Relaxed structures: P63/mmc Pm(0001) on Fm-3m Cu(100)

5 cells of Pm(0001) on 9 of Cu(100), with [11-20] along [001]; the film is strained by +1.3% and −2.5% in the plane and +0.8% along its normal. The learned potential PET-MAD placed the film on the substrate, for up to three pairs of terminations. DFT then relaxed up to 6 Å on each side of the interface, with the rest of the substrate held and the rest of the film rigid, and the same atoms of each slab alone.

The interface (Cu63Pm20), relaxed in r2SCAN+rVV10:
83
Lattice="2.5239 2.5239 0 -12.6197 10.0957 0 0 0 35.84" pbc="T T F"
Cu -2.524 2.523 7.086
Cu 0 2.523 7.086
Cu 2.524 2.523 7.086
Cu -5.048 5.047 7.086
Cu -2.524 5.047 7.086
Cu -7.572 7.571 7.086
Cu -5.048 7.571 7.086
Cu -10.096 10.095 7.086
Cu -7.572 10.095 7.086
Cu -1.263 1.261 8.804
Cu 1.261 1.261 8.804
Cu -3.787 3.785 8.804
Cu -1.263 3.784 8.804
Cu -6.311 6.308 8.804
Cu -3.787 6.308 8.804
Cu -8.834 8.832 8.804
Cu -6.311 8.832 8.804
Cu -8.834 11.356 8.804
Cu 0.001 0.001 10.582
Cu -2.523 2.525 10.582
Cu 0.001 2.525 10.582
Cu -5.047 5.049 10.582
Cu -2.523 5.049 10.582
Cu -7.571 7.573 10.582
Cu -5.047 7.573 10.582
Cu -10.095 10.097 10.582
Cu -7.571 10.097 10.582
Cu -1.262 1.262 12.336
Cu 1.262 1.262 12.336
Cu -3.786 3.786 12.336
Cu -1.262 3.786 12.336
Cu -6.31 6.31 12.336
Cu -3.786 6.31 12.336
Cu -8.834 8.834 12.336
Cu -6.31 8.834 12.336
Cu -8.834 11.358 12.336
Cu -2.508 2.528 14.121
Cu -0.003 2.54 14.118
Cu 2.51 2.524 14.117
Cu -5.06 5.037 14.118
Cu -2.515 5.037 14.116
Cu -7.564 7.583 14.121
Cu -5.059 7.582 14.113
Cu -10.1 10.084 14.117
Cu -7.555 10.091 14.113
Cu -3.818 6.293 15.838
Cu -1.255 1.288 15.926
Cu 1.221 1.275 15.871
Cu -3.761 3.755 15.894
Cu -1.234 3.804 15.924
Cu -6.333 6.336 15.906
Cu -8.803 8.826 15.915
Cu -6.286 8.857 15.922
Cu -8.832 11.319 15.85
Cu -5.095 4.986 17.525
Cu -10.171 10.077 17.552
Cu -10.088 12.529 17.613
Cu -2.455 2.588 17.721
Cu 0.051 2.572 17.74
Cu -2.597 5.08 17.679
Cu -5.014 7.531 17.724
Cu -7.507 7.639 17.711
Cu -7.549 10.139 17.738
Pm -0.289 1.001 20.131
Pm -1.262 4.439 20.122
Pm -4.727 5.581 20.125
Pm -5.856 9.024 20.131
Pm -9.292 10.059 20.122
Pm -0.684 2.747 23.117
Pm -4.209 3.767 23.066
Pm -5.218 7.293 23.107
Pm -8.752 8.312 23.089
Pm -9.757 11.845 23.08
Pm 0.966 1.296 26.049
Pm -2.568 2.305 26.049
Pm -3.578 5.839 26.049
Pm -7.111 6.848 26.049
Pm -8.121 10.382 26.049
Pm 1.473 3.293 28.908
Pm -2.061 4.303 28.908
Pm -5.594 5.312 28.908
Pm -6.604 8.846 28.908
Pm -10.137 9.855 28.908

The strained slab of P63/mmc Pm(0001) alone (Pm20), relaxed in r2SCAN+rVV10:
20
Lattice="2.5239 2.5239 0 -12.6197 10.0957 0 0 0 22.4" pbc="T T F"
Pm 0.798 1.74 6.847
Pm -7.28 7.294 6.849
Pm -2.738 2.752 6.854
Pm -3.744 6.283 6.855
Pm -8.29 10.829 6.856
Pm -0.629 3.206 9.659
Pm -4.163 4.219 9.658
Pm -5.173 7.752 9.654
Pm -8.707 8.761 9.658
Pm -9.714 12.295 9.654
Pm 0.86 1.919 12.675
Pm -2.673 2.929 12.675
Pm -3.683 6.462 12.675
Pm -7.216 7.472 12.675
Pm -8.226 11.005 12.675
Pm -1.157 1.392 15.533
Pm -2.166 4.926 15.533
Pm -5.7 5.935 15.533
Pm -6.709 9.469 15.533
Pm -10.243 10.478 15.533
